Relaxed point defects in Al7BN8 (Cm)

Each is one defect in a periodic cell, named by the atoms that it adds and removes. Nearby atoms may have rearranged, and its site needn't be the most stable one. Unless it was free, the lattice is the bulk crystal's, which may come from another functional.

One interstitial S atom (Al42B6N48S), loosely relaxed in r2SCAN:
97
Lattice="9.7652 0 0.0056 4.8826 -9.1364 0.0028 -0.0178 0 -10.5572" pbc="T T T"
N 8.016 -9.134 -10.544
Al 9.878 -9.115 -10.535
Al 5.002 -6.103 -10.535
N 12.902 -6.088 -10.543
Al 7.378 -4.588 -9.78
Al 7.365 -1.489 -9.813
Al 2.521 -4.583 -9.672
N 10.431 -4.579 -9.688
Al 2.524 -1.507 -9.675
N 10.434 -1.507 -9.692
N 5.486 -7.645 -9.629
Al 7.373 -7.65 -9.645
N 10.369 -7.578 -9.626
Al 12.255 -7.569 -9.648
N 5.496 -4.541 -9.631
N 5.49 -1.541 -9.635
N 8.096 -5.03 -8.111
N 8.101 -1.048 -8.13
S 7.931 -2.971 -8.035
Al 4.938 -7.613 -7.857
Al 9.816 -7.614 -7.855
Al 9.907 -4.608 -7.91
Al 4.937 -1.494 -7.851
Al 9.931 -1.482 -7.912
N 7.914 -7.865 -7.789
N 12.799 -7.371 -7.79
N 3.041 -4.659 -7.806
Al 4.942 -4.602 -7.85
N 3.037 -1.436 -7.804
N 5.74 -9.128 -7.006
N 10.42 -9.132 -6.982
Al 12.247 -8.971 -6.996
Al 7.369 -6.252 -7.002
N 5.537 -6.1 -6.983
N 10.621 -6.101 -7.005
B 12.229 -6.075 -7
Al 2.504 -3.05 -6.961
N 10.437 -3.047 -6.973
B 2.463 -0.022 -7.009
N 5.569 -3.049 -6.821
B 7.006 -3.049 -6.507
N 12.74 -6.074 -5.387
N 2.975 -0.023 -5.387
Al 9.742 -9.133 -5.268
N 12.875 -9.127 -5.273
Al 4.86 -6.098 -5.272
N 7.991 -6.109 -5.273
Al 9.874 -6.092 -5.274
Al 9.75 -3.047 -5.274
Al 0.111 -0.002 -5.279
N 7.774 -3.054 -5.246
N 3.053 -3.048 -5.204
Al 4.872 -3.049 -5.097
N 5.484 -7.598 -4.366
Al 7.364 -7.61 -4.374
N 10.369 -7.632 -4.366
Al 12.246 -7.622 -4.374
N 10.334 -4.551 -4.359
N 10.334 -1.543 -4.359
Al 7.329 -4.677 -4.311
Al 2.445 -4.553 -4.349
N 5.459 -4.615 -4.322
Al 2.446 -1.543 -4.348
N 5.461 -1.482 -4.325
Al 7.329 -1.424 -4.312
N 12.792 -7.721 -2.552
Al 4.942 -7.627 -2.588
Al 9.824 -7.599 -2.588
N 7.912 -7.51 -2.552
Al 9.824 -4.586 -2.576
Al 4.931 -1.514 -2.55
Al 9.824 -1.505 -2.576
N 7.911 -4.729 -2.536
Al 4.931 -4.577 -2.548
N 3.025 -4.445 -2.523
N 3.024 -1.649 -2.52
N 7.912 -1.368 -2.539
Al 7.379 -3.049 -1.791
N 10.601 -3.045 -1.769
N 5.54 -9.131 -1.727
N 10.579 -9.119 -1.737
B 12.226 -9.089 -1.739
N 5.698 -6.105 -1.738
B 7.345 -6.131 -1.736
N 10.424 -6.095 -1.723
Al 12.261 -6.09 -1.703
B 2.458 -3.045 -1.738
N 5.54 -3.045 -1.731
Al 2.494 0 -1.707
N 12.747 -9.08 -0.222
N 7.863 -6.137 -0.217
N 3.022 -3.045 -0.151
N 8.055 -3.041 -0.122
Al 9.767 -6.082 -0.001
Al 4.904 -3.046 -0.005
Al 9.926 -3.044 -0.016
Al 0.005 -0.003 -0.009

One interstitial S atom (Al42B6N48S, charge +2), loosely relaxed in r2SCAN:
97
Lattice="9.7652 0 0.0056 4.8826 -9.1364 0.0028 -0.0178 0 -10.5572" pbc="T T T"
Al 5.019 -6.096 -10.528
N 12.916 -6.089 -10.528
N 7.992 -3.051 -10.482
Al 9.874 -3.053 -10.527
Al 4.864 -3.034 -10.549
N 3.107 -0.014 -10.533
Al 7.309 -1.487 -9.761
Al 2.502 -4.595 -9.689
Al 7.391 -4.591 -9.678
N 10.399 -4.602 -9.661
Al 2.42 -1.497 -9.682
N 5.445 -1.505 -9.669
Al 7.35 -7.678 -9.639
N 5.479 -7.644 -9.626
N 10.363 -7.588 -9.621
Al 12.245 -7.563 -9.645
N 5.52 -4.534 -9.605
N 10.311 -1.5 -9.628
Al 4.737 -1.307 -7.967
Al 4.927 -7.599 -7.863
Al 9.815 -7.593 -7.852
Al 4.865 -4.585 -7.882
Al 10.067 -4.624 -7.866
N 7.786 -1.485 -7.895
Al 9.8 -1.524 -7.85
N 7.893 -7.84 -7.797
N 12.798 -7.447 -7.795
N 8.178 -4.797 -7.804
N 2.982 -4.674 -7.806
N 2.901 -1.374 -7.828
B 6.857 -2.466 -7.35
N 5.432 -2.81 -7.139
N 5.653 -9.131 -7.006
N 10.382 -9.095 -6.993
Al 12.209 -9.011 -6.966
N 5.54 -6.073 -7.007
N 10.64 -6.13 -6.969
B 12.235 -6.125 -6.968
Al 2.482 -3.019 -6.99
N 10.379 -3.046 -6.976
B 2.399 -0.035 -7.028
Al 7.364 -6.319 -6.915
S 7.5 -3.894 -6.526
N 12.782 -6.125 -5.39
N 2.978 -0.042 -5.391
Al 4.899 -6.108 -5.269
N 3.091 -3.066 -5.252
Al 4.878 -0.02 -5.271
N 8.014 -0.043 -5.267
N 8.047 -6.17 -5.204
Al 9.935 -6.138 -5.22
Al 9.97 -3.081 -5.182
Al 4.94 -3.039 -5.233
Al 0.131 -0.013 -5.248
N 8.097 -3.214 -5.09
N 5.509 -4.588 -4.352
N 5.535 -1.535 -4.367
Al 7.388 -7.66 -4.322
N 10.406 -7.684 -4.341
Al 12.281 -7.672 -4.344
N 5.51 -7.601 -4.349
Al 2.54 -4.589 -4.341
N 10.448 -4.614 -4.31
Al 2.511 -1.559 -4.333
Al 7.405 -1.482 -4.294
N 10.408 -1.536 -4.32
Al 7.378 -4.769 -4.178
Al 4.973 -7.635 -2.566
Al 9.856 -7.619 -2.574
Al 4.957 -4.565 -2.552
Al 4.981 -1.551 -2.569
N 12.823 -7.757 -2.518
N 7.939 -7.515 -2.496
Al 9.883 -4.608 -2.541
N 3.06 -4.457 -2.506
N 3.065 -1.668 -2.512
Al 9.859 -1.521 -2.548
N 7.945 -1.426 -2.488
N 7.956 -4.754 -2.418
B 12.23 -9.113 -1.712
N 5.729 -6.099 -1.725
B 7.361 -6.126 -1.676
N 10.455 -6.123 -1.698
Al 12.291 -6.111 -1.693
B 2.473 -3.058 -1.716
N 5.566 -3.061 -1.699
Al 7.401 -3.076 -1.674
N 10.601 -3.056 -1.721
N 0.674 -0.008 -1.706
Al 2.511 -0.021 -1.7
N 5.722 -0.008 -1.749
N 12.744 -9.101 -0.148
N 7.88 -6.133 -0.092
N 2.988 -3.042 -0.123
Al 9.875 -9.107 -0.015
Al 14.638 -9.127 0.003
Al 9.78 -6.106 0.002

One interstitial S atom (Al42B6N48S, charge -1, atomic moments summing to 0.7 μB), loosely relaxed in r2SCAN:
97
Lattice="9.7652 0 0.0056 4.8826 -9.1364 0.0028 -0.0178 0 -10.5572" pbc="T T T"
N 7.952 -3.074 -10.534
N 3.07 -0.008 -10.538
Al 12.213 -7.635 -9.804
Al 2.447 -4.584 -9.81
N 5.458 -7.645 -9.664
Al 7.33 -7.649 -9.672
N 10.335 -7.623 -9.707
N 5.458 -4.571 -9.665
Al 7.33 -4.57 -9.672
N 10.334 -4.594 -9.708
N 5.446 -1.576 -9.631
Al 7.323 -1.599 -9.623
Al 2.441 -1.483 -9.627
N 10.328 -1.504 -9.628
N 12.747 -7.515 -7.987
N 2.982 -4.703 -7.993
Al 9.775 -7.671 -7.938
Al 4.931 -7.601 -7.89
Al 4.93 -4.614 -7.89
Al 9.775 -4.545 -7.939
Al 4.919 -1.531 -7.861
Al 9.801 -1.547 -7.858
N 7.878 -7.768 -7.829
N 7.88 -4.452 -7.829
N 7.884 -1.668 -7.789
N 3.003 -1.414 -7.793
B 12.094 -6.109 -7.482
N 10.501 -6.108 -7.196
Al 12.242 -9.123 -6.994
N 5.533 -6.107 -6.979
Al 7.38 -6.109 -6.995
Al 2.476 -3.095 -7.001
N 5.668 -3.066 -7.035
B 7.32 -3.06 -7.006
N 10.403 -3.078 -7.022
N 0.785 -0.011 -7.038
B 2.438 -0.023 -7.009
N 5.521 0 -7.023
S 12.64 -6.109 -5.694
N 7.88 -3.059 -5.434
N 2.997 -0.023 -5.437
N 8.064 -6.108 -5.283
Al 9.966 -6.108 -5.298
N 3.128 -3.073 -5.255
Al 5.014 -3.063 -5.27
Al 9.771 -3.063 -5.292
Al 0.131 -0.017 -5.273
Al 4.888 -0.017 -5.293
N 8.01 -0.008 -5.25
Al 5.018 -6.109 -5.14
N 5.599 -7.674 -4.366
Al 7.443 -7.613 -4.371
Al 7.442 -4.604 -4.371
N 5.598 -4.543 -4.366
N 10.373 -1.567 -4.374
Al 2.49 -1.549 -4.382
N 5.491 -1.512 -4.376
Al 7.373 -1.533 -4.378
N 10.374 -7.668 -4.345
N 10.376 -4.547 -4.346
Al 2.502 -4.466 -4.151
Al 12.266 -7.751 -4.145
N 3.488 -6.11 -3.66
Al 4.85 -7.604 -2.638
Al 9.839 -7.643 -2.562
Al 4.852 -4.612 -2.638
Al 9.839 -4.574 -2.563
Al 4.921 -1.575 -2.592
Al 9.804 -1.505 -2.59
N 7.933 -7.489 -2.517
N 7.932 -4.73 -2.517
N 3.011 -1.576 -2.542
N 7.896 -1.507 -2.538
N 12.724 -8.03 -2.353
N 2.96 -4.189 -2.359
Al 12.303 -6.109 -1.868
N 5.705 -6.108 -1.766
B 7.324 -6.11 -1.755
N 10.446 -6.108 -1.758
N 5.507 -9.12 -1.737
Al 7.342 -9.108 -1.717
N 5.507 -3.095 -1.736
Al 7.343 -3.111 -1.717
B 2.424 -2.954 -1.667
N 10.535 -2.999 -1.721
N 5.653 -0.08 -1.724
B 7.306 -0.13 -1.663
N 7.855 -6.11 -0.132
Al 9.752 -6.109 -0.053
N 12.883 -6.109 -0.085
N 2.956 -2.975 -0.099
N 7.839 -0.108 -0.095
Al 4.991 -6.109 -0.031
Al 4.852 -3.062 -0.022
Al 9.837 -3.03 0.003
Al 4.955 -0.051 0
Al 9.735 -0.019 -0.02

One interstitial S atom (Al42B6N48S, charge +1, atomic moments summing to 0.7 μB), loosely relaxed in r2SCAN:
97
Lattice="9.7652 0 0.0056 4.8826 -9.1364 0.0028 -0.0178 0 -10.5572" pbc="T T T"
Al 9.885 -9.115 -10.538
Al 5.006 -6.105 -10.539
Al 7.377 -4.594 -9.808
Al 7.37 -1.488 -9.829
Al 7.381 -7.662 -9.658
Al 12.263 -7.561 -9.657
Al 2.529 -4.585 -9.692
N 10.439 -4.587 -9.704
Al 2.532 -1.505 -9.695
N 10.442 -1.5 -9.707
N 5.498 -7.644 -9.633
N 10.38 -7.578 -9.631
N 5.5 -4.543 -9.623
N 5.498 -1.541 -9.627
N 8.128 -4.901 -8.086
N 8.135 -1.2 -8.093
S 7.77 -3.002 -7.995
Al 4.955 -7.591 -7.864
Al 9.837 -7.636 -7.862
Al 4.911 -4.597 -7.851
Al 9.983 -4.639 -7.925
Al 4.91 -1.497 -7.852
Al 10.006 -1.448 -7.925
N 7.929 -7.818 -7.799
N 12.811 -7.417 -7.797
N 3.013 -4.67 -7.811
N 3.011 -1.425 -7.811
N 5.743 -9.098 -7.004
B 7.348 -9.122 -6.994
Al 12.266 -9.02 -6.992
Al 7.382 -6.207 -6.994
N 5.549 -6.077 -6.992
N 10.624 -6.126 -7.005
B 12.229 -6.104 -6.991
Al 2.477 -3.049 -6.973
N 10.373 -3.044 -7.014
N 5.552 -0.018 -6.993
N 5.516 -3.05 -6.79
B 6.936 -3.047 -6.426
N 12.741 -6.083 -5.398
N 2.978 -0.011 -5.403
Al 4.99 -9.13 -5.271
Al 4.864 -6.091 -5.274
N 7.991 -6.09 -5.269
Al 9.872 -6.098 -5.269
Al 9.728 -3.045 -5.277
Al 4.865 -0.003 -5.273
N 7.991 -0.005 -5.272
N 3.014 -3.046 -5.216
N 7.752 -3.049 -5.216
Al 4.829 -3.048 -5.068
N 5.486 -7.59 -4.372
Al 7.366 -7.601 -4.378
N 10.37 -7.638 -4.371
Al 12.248 -7.63 -4.376
Al 2.435 -4.559 -4.355
N 10.326 -4.549 -4.373
Al 2.436 -1.534 -4.355
N 10.326 -1.542 -4.372
Al 7.318 -4.676 -4.284
N 5.448 -4.611 -4.314
N 5.448 -1.484 -4.314
Al 7.318 -1.42 -4.285
N 12.798 -7.726 -2.553
Al 4.948 -7.621 -2.593
Al 9.831 -7.603 -2.592
N 7.917 -7.503 -2.554
Al 9.829 -4.587 -2.583
Al 9.829 -1.503 -2.583
N 7.916 -4.727 -2.517
Al 4.931 -4.576 -2.539
N 3.025 -4.443 -2.531
N 3.024 -1.649 -2.53
Al 4.931 -1.514 -2.539
N 7.917 -1.367 -2.518
B 2.46 -3.046 -1.753
Al 7.388 -3.047 -1.774
N 10.603 -3.044 -1.779
N 5.548 -9.127 -1.739
Al 7.383 -9.134 -1.716
N 10.589 -9.119 -1.732
B 12.232 -9.09 -1.735
N 5.707 -6.104 -1.734
B 7.35 -6.133 -1.734
N 10.431 -6.097 -1.736
Al 12.266 -6.093 -1.713
N 5.549 -3.045 -1.72
N 12.76 -9.079 -0.203
N 7.876 -6.142 -0.203
N 3.023 -3.046 -0.157
N 8.07 -3.043 -0.088
Al 4.902 -9.131 -0.023
Al 9.782 -6.091 -0.02
N 12.928 -6.087 0.005
Al 4.905 -3.045 -0.001
Al 9.946 -3.044 -0.028
N 3.161 0 -0.001

One interstitial Mg atom (Al42B6MgN48, charge +2), loosely relaxed in r2SCAN:
97
Lattice="9.7652 0 0.0056 4.8826 -9.1364 0.0028 -0.0178 0 -10.5572" pbc="T T T"
Al 4.863 -3.054 -10.552
N 7.997 -9.098 -10.485
Al 9.872 -9.085 -10.532
Al 5.036 -6.068 -10.538
N 12.935 -6.075 -10.524
N 8.011 -2.994 -10.521
N 10.452 -7.554 -9.674
Al 12.305 -7.571 -9.665
Al 7.398 -7.523 -9.701
Al 2.505 -4.611 -9.654
Al 2.469 -1.516 -9.743
Al 7.259 -1.512 -9.727
N 5.512 -7.629 -9.629
N 10.386 -4.555 -9.615
N 5.528 -4.526 -9.617
Al 7.404 -4.495 -9.644
N 5.403 -1.522 -9.633
N 10.338 -1.491 -9.641
N 8.109 -7.251 -8.031
Al 9.433 -1.564 -8.046
Al 4.966 -7.608 -7.875
Al 9.935 -7.445 -7.923
Al 4.997 -4.619 -7.862
Al 9.877 -4.502 -7.862
N 12.802 -7.505 -7.775
N 3.092 -4.782 -7.81
N 7.967 -4.264 -7.76
N 2.937 -1.608 -7.815
N 7.669 -1.58 -7.818
Al 5.002 -1.527 -7.838
B 1.564 -1.446 -7.288
N 0.749 -0.222 -7.069
N 10.246 -9.057 -6.956
N 5.597 -6.123 -6.989
B 12.281 -6.082 -6.966
N 10.668 -5.981 -6.985
Al 7.439 -5.929 -6.984
N 5.662 -3.063 -6.978
B 7.298 -3.014 -6.972
N 10.553 -2.777 -7.027
Al 12.154 -9.069 -6.937
Mg 7.812 -8.813 -6.897
Al 2.666 -3.281 -6.903
N 12.809 -6.063 -5.388
N 7.901 -3 -5.417
N 12.888 -9.111 -5.253
Al 4.936 -6.076 -5.265
N 8.052 -6.073 -5.248
Al 9.932 -6.063 -5.238
N 3.164 -3.032 -5.197
Al 5.045 -3.034 -5.196
Al 9.785 -2.982 -5.227
Al 0.112 -0.006 -5.211
Al 9.829 -9.102 -5.098
N 7.998 -9.107 -4.955
N 5.52 -7.586 -4.363
Al 7.42 -4.57 -4.355
N 10.418 -4.493 -4.381
N 10.463 -7.565 -4.314
Al 12.321 -7.601 -4.329
N 5.545 -4.585 -4.343
Al 2.535 -4.538 -4.317
N 5.561 -1.508 -4.311
Al 7.415 -1.471 -4.332
N 10.409 -1.521 -4.321
Al 7.412 -7.524 -4.242
Al 2.536 -1.548 -4.234
Al 4.988 -7.599 -2.566
Al 4.999 -4.544 -2.563
Al 9.873 -4.544 -2.584
N 12.845 -7.725 -2.497
Al 9.879 -7.554 -2.549
N 7.966 -4.641 -2.535
N 3.08 -4.433 -2.504
Al 4.987 -1.526 -2.537
Al 9.862 -1.485 -2.546
N 7.955 -1.365 -2.503
N 7.961 -7.408 -2.441
N 3.07 -1.672 -2.427
N 5.587 -9.11 -1.712
Al 7.425 -9.098 -1.689
N 10.605 -9.11 -1.722
B 12.248 -9.109 -1.72
N 5.744 -6.068 -1.73
Al 12.309 -6.075 -1.688
B 7.392 -6.047 -1.705
N 10.473 -6.038 -1.707
B 2.494 -3.037 -1.704
N 5.578 -3.036 -1.686
Al 7.414 -3.024 -1.708
N 10.618 -3.024 -1.734
N 7.897 -6.006 -0.165
N 12.768 -9.124 -0.122
N 2.989 -3.068 -0.112
Al 4.897 -9.103 -0.022
Al 9.793 -6.058 -0.006
Al 9.9 -3.042 -0.013

One interstitial Mg atom (Al42B6MgN48), loosely relaxed in r2SCAN:
97
Lattice="9.7652 0 0.0056 4.8826 -9.1364 0.0028 -0.0178 0 -10.5572" pbc="T T T"
N 8.035 -9.078 -10.537
Al 9.921 -9.114 -10.533
Al 4.988 -6.085 -10.534
N 8.017 -3.024 -10.519
Al 9.878 -3.038 -10.527
Al 9.739 -0.034 -10.54
N 12.848 -6.12 -10.444
Al 2.63 -4.324 -9.92
N 5.511 -4.523 -9.701
Al 7.37 -4.531 -9.664
Al 12.409 -7.983 -9.616
N 5.452 -7.625 -9.635
Al 7.334 -7.621 -9.645
N 10.464 -7.553 -9.565
N 10.436 -4.61 -9.609
N 5.513 -1.516 -9.625
Al 7.432 -1.474 -9.559
N 10.407 -1.519 -9.626
Al 2.518 -1.431 -9.639
Mg 11.703 -5.95 -8.574
N 3.118 -4.265 -8.154
Al 4.93 -4.52 -7.922
Al 9.774 -1.488 -7.862
N 7.877 -7.722 -7.802
Al 9.753 -7.702 -7.824
Al 4.875 -7.628 -7.843
N 7.894 -4.522 -7.813
Al 9.746 -4.462 -7.814
Al 4.96 -1.53 -7.849
N 3.034 -1.3 -7.79
N 7.891 -1.864 -7.707
N 12.757 -7.266 -7.532
Al 7.432 -0.069 -7.162
N 5.699 -9.121 -7.001
B 7.326 -9.128 -7.006
N 5.47 -6.064 -7.016
Al 7.316 -6.106 -6.979
N 5.699 -3.069 -7.002
B 7.321 -3.102 -6.967
Al 2.489 -2.962 -7.049
N 10.41 -3.007 -6.978
N 5.561 -0.017 -6.999
N 10.561 -6.115 -6.911
B 12.085 -6.458 -6.512
N 7.867 -9.132 -5.411
N 7.853 -3.117 -5.375
Al 4.866 -6.108 -5.273
N 3.103 -3.078 -5.291
Al 4.982 -3.075 -5.273
Al 9.747 -3.045 -5.264
Al 0.098 -0.014 -5.27
Al 4.884 -0.023 -5.292
N 7.99 -0.028 -5.322
N 7.959 -6.108 -5.246
Al 9.806 -6.096 -5.177
N 12.701 -6.135 -5.214
N 5.478 -7.608 -4.361
Al 7.351 -7.609 -4.366
N 5.46 -4.613 -4.351
Al 2.487 -1.551 -4.42
N 10.378 -1.551 -4.364
N 5.486 -1.523 -4.388
Al 7.365 -1.535 -4.438
N 10.357 -7.658 -4.349
Al 12.238 -7.748 -4.301
Al 7.342 -4.619 -4.339
Al 2.46 -4.521 -4.317
N 10.352 -4.548 -4.334
Al 4.962 -7.642 -2.576
Al 9.816 -7.615 -2.576
Al 4.953 -4.558 -2.571
Al 9.832 -4.577 -2.557
N 3.035 -1.63 -2.596
Al 4.956 -1.534 -2.615
Al 9.837 -1.507 -2.591
N 7.923 -1.428 -2.617
N 12.811 -7.762 -2.527
N 7.908 -7.48 -2.525
N 7.916 -4.71 -2.503
N 3.036 -4.446 -2.491
B 2.485 -2.964 -1.781
N 5.573 -3.033 -1.756
B 7.362 -0.052 -1.811
N 5.688 -0.005 -1.766
Al 7.398 -9.135 -1.711
N 5.693 -6.098 -1.734
B 7.341 -6.091 -1.72
N 10.427 -6.104 -1.712
Al 12.267 -6.143 -1.673
Al 7.408 -3.028 -1.71
N 10.593 -3.037 -1.731
N 0.679 -0.011 -1.71
N 7.881 -0.104 -0.368
N 3.065 -2.863 -0.29
N 7.882 -6.091 -0.122
Al 9.768 -6.105 -0.009
Al 4.973 -2.979 -0.034

One interstitial Mg atom (Al42B6MgN48, charge -2), loosely relaxed in r2SCAN:
97
Lattice="9.7652 0 0.0056 4.8826 -9.1364 0.0028 -0.0178 0 -10.5572" pbc="T T T"
N 8.022 -9.102 -10.523
N 12.906 -6.123 -10.522
Al 9.826 -3.044 -10.525
N 7.941 -3.046 -10.406
Al 7.559 -4.919 -9.656
N 10.329 -4.595 -9.67
Al 12.2 -4.633 -9.678
Al 2.436 -1.458 -9.682
N 10.33 -1.496 -9.667
Al 7.558 -1.176 -9.654
Al 12.32 -7.709 -9.559
N 5.519 -7.604 -9.65
N 10.403 -7.621 -9.647
Al 7.435 -7.515 -9.561
N 5.546 -4.53 -9.597
N 5.547 -1.559 -9.597
Mg 6.602 -3.048 -8.483
Al 4.899 -7.626 -7.883
Al 9.781 -7.598 -7.879
Al 4.741 -4.683 -7.863
Al 9.845 -4.585 -7.858
Al 9.839 -1.501 -7.858
Al 4.746 -1.405 -7.862
N 2.888 -4.709 -7.841
N 2.895 -1.379 -7.841
N 7.885 -7.917 -7.705
N 12.769 -7.309 -7.702
N 7.976 -4.281 -7.547
N 7.967 -1.807 -7.549
Al 12.297 -9.12 -7.173
Al 7.414 -6.105 -7.181
N 5.147 -3.044 -7.106
N 5.664 -9.134 -6.995
N 10.417 -9.126 -7.029
N 5.534 -6.096 -7.034
N 10.547 -6.091 -6.993
B 12.177 -6.059 -7.003
Al 2.553 -3.043 -6.989
N 10.448 -3.041 -6.982
B 2.413 -0.032 -7.008
B 7.971 -3.045 -6.722
N 12.755 -6.039 -5.382
N 2.989 -0.05 -5.387
Al 4.962 -9.13 -5.273
N 12.863 -9.128 -5.323
Al 4.893 -6.084 -5.314
N 7.98 -6.097 -5.328
Al 9.844 -6.094 -5.271
Al 4.907 -3.044 -5.299
Al 4.893 -0.004 -5.313
N 3.035 -3.044 -5.195
N 7.999 -3.044 -5.247
Al 9.918 -3.043 -5.211
Al 7.368 -7.605 -4.46
Al 12.25 -7.62 -4.456
N 5.491 -7.587 -4.398
N 10.373 -7.637 -4.397
N 5.497 -4.563 -4.398
Al 7.382 -4.622 -4.392
N 5.496 -1.525 -4.397
Al 7.381 -1.468 -4.391
Al 2.487 -4.559 -4.33
N 10.387 -4.583 -4.327
Al 2.486 -1.53 -4.329
N 10.386 -1.504 -4.325
N 12.799 -7.717 -2.639
Al 4.948 -7.622 -2.627
Al 9.831 -7.604 -2.626
N 7.918 -7.511 -2.642
N 7.915 -4.675 -2.568
Al 4.956 -4.55 -2.612
Al 9.829 -4.596 -2.564
Al 4.954 -1.538 -2.611
Al 9.829 -1.492 -2.563
N 7.915 -1.415 -2.567
N 3.04 -4.439 -2.497
N 3.038 -1.652 -2.497
B 12.24 -9.114 -1.851
B 7.359 -6.114 -1.857
N 5.681 -6.085 -1.799
N 5.68 -0.003 -1.798
N 5.558 -9.112 -1.726
Al 7.4 -9.097 -1.701
N 10.442 -6.113 -1.726
Al 12.284 -6.13 -1.701
B 2.461 -3.046 -1.709
N 5.54 -3.044 -1.727
Al 7.381 -3.045 -1.654
N 10.565 -3.044 -1.727
N 12.762 -9.06 -0.425
N 7.884 -6.168 -0.432
N 2.984 -3.045 -0.115
Al 4.868 -9.076 0.001
Al 9.754 -6.151 0
Al 5.048 -6.079 -0.001
Al 4.886 -3.044 -0.019
Al 5.048 -0.011 -0.001

One interstitial Mg atom (Al42B6MgN48, charge -4), loosely relaxed in r2SCAN:
97
Lattice="9.7652 0 0.0056 4.8826 -9.1364 0.0028 -0.0178 0 -10.5572" pbc="T T T"
Al 4.87 -3.035 -10.551
Al 4.938 -6.093 -10.542
Al 9.855 -3.067 -10.515
N 7.984 -3.025 -10.49
Al 7.318 -7.656 -9.732
N 5.455 -7.643 -9.68
Al 2.489 -4.618 -9.698
N 5.504 -4.552 -9.663
Al 2.489 -1.497 -9.674
Al 12.298 -7.72 -9.586
N 10.373 -7.633 -9.636
N 10.363 -4.621 -9.605
Al 7.371 -4.538 -9.634
N 5.492 -1.556 -9.598
N 10.376 -1.528 -9.634
Al 7.409 -1.479 -9.548
N 7.794 -7.818 -7.903
Al 4.894 -7.663 -7.897
Al 9.638 -7.697 -7.946
N 12.833 -7.067 -7.853
Al 5.121 -4.556 -7.868
N 3.178 -4.473 -7.916
Al 9.787 -1.555 -7.872
Al 9.74 -4.595 -7.835
N 7.823 -4.523 -7.77
Al 4.961 -1.504 -7.821
N 3.039 -1.4 -7.842
N 7.911 -1.979 -7.696
Al 7.528 -0.242 -7.258
B 3.079 -5.753 -7.19
B 2.426 -0.031 -7.092
N 10.479 -9.083 -6.976
N 10.035 -6.175 -6.978
N 5.565 -6.134 -6.986
N 5.69 -3.052 -6.954
N 10.431 -3.088 -6.995
N 0.79 -0.043 -7.04
Al 7.433 -6.198 -6.938
B 7.343 -3.172 -6.933
Al 2.511 -2.985 -6.94
Mg 11.536 -7.351 -6.293
N 12.832 -5.858 -5.71
N 2.948 -0.001 -5.631
N 12.868 -9.019 -5.352
Al 5.006 -9.131 -5.282
N 7.889 -3.104 -5.343
Al 9.678 -9.123 -5.152
Al 4.903 -6.096 -5.215
Al 9.698 -6.032 -5.168
Al 9.802 -3.054 -5.248
N 3.098 -3.02 -5.187
Al 4.965 -3.047 -5.221
N 7.877 -6.148 -5.127
N 10.515 -7.548 -4.428
N 5.53 -1.516 -4.378
Al 7.395 -1.458 -4.405
N 10.377 -1.528 -4.358
N 5.503 -7.639 -4.337
Al 2.553 -4.663 -4.263
N 5.476 -4.568 -4.318
Al 7.334 -4.607 -4.276
N 10.378 -4.549 -4.322
Al 2.547 -1.43 -4.288
Al 7.427 -7.762 -4.241
Al 12.46 -7.444 -4.061
Al 9.765 -7.693 -2.643
Al 4.947 -7.61 -2.551
Al 4.869 -4.558 -2.553
Al 4.869 -1.482 -2.614
N 7.943 -1.462 -2.569
Al 9.856 -1.519 -2.567
N 7.916 -4.652 -2.461
Al 9.844 -4.595 -2.538
N 12.825 -7.967 -2.355
N 7.87 -7.295 -2.388
N 2.99 -4.327 -2.384
N 2.976 -1.774 -2.415
Al 7.452 -9.122 -1.846
Al 12.301 -6.134 -1.842
N 10.422 -6.153 -1.745
N 5.686 -6.05 -1.701
B 7.339 -6.027 -1.673
N 10.544 -3.059 -1.69
B 2.468 -3.05 -1.664
N 5.521 -3.015 -1.721
Al 7.367 -3.018 -1.683
B 7.371 -0.091 -1.698
N 0.696 -0.005 -1.714
N 5.715 -0.042 -1.733
N 7.859 -0.102 -0.216
N 7.89 -6.064 -0.065
N 2.989 -3.05 -0.069
Al 9.803 -6.134 -0.013
N 12.859 -6.14 -0.016
N 3.142 -0.011 -0.032
Al 5.026 -0.03 -0.001
Al 9.737 -0.034 0
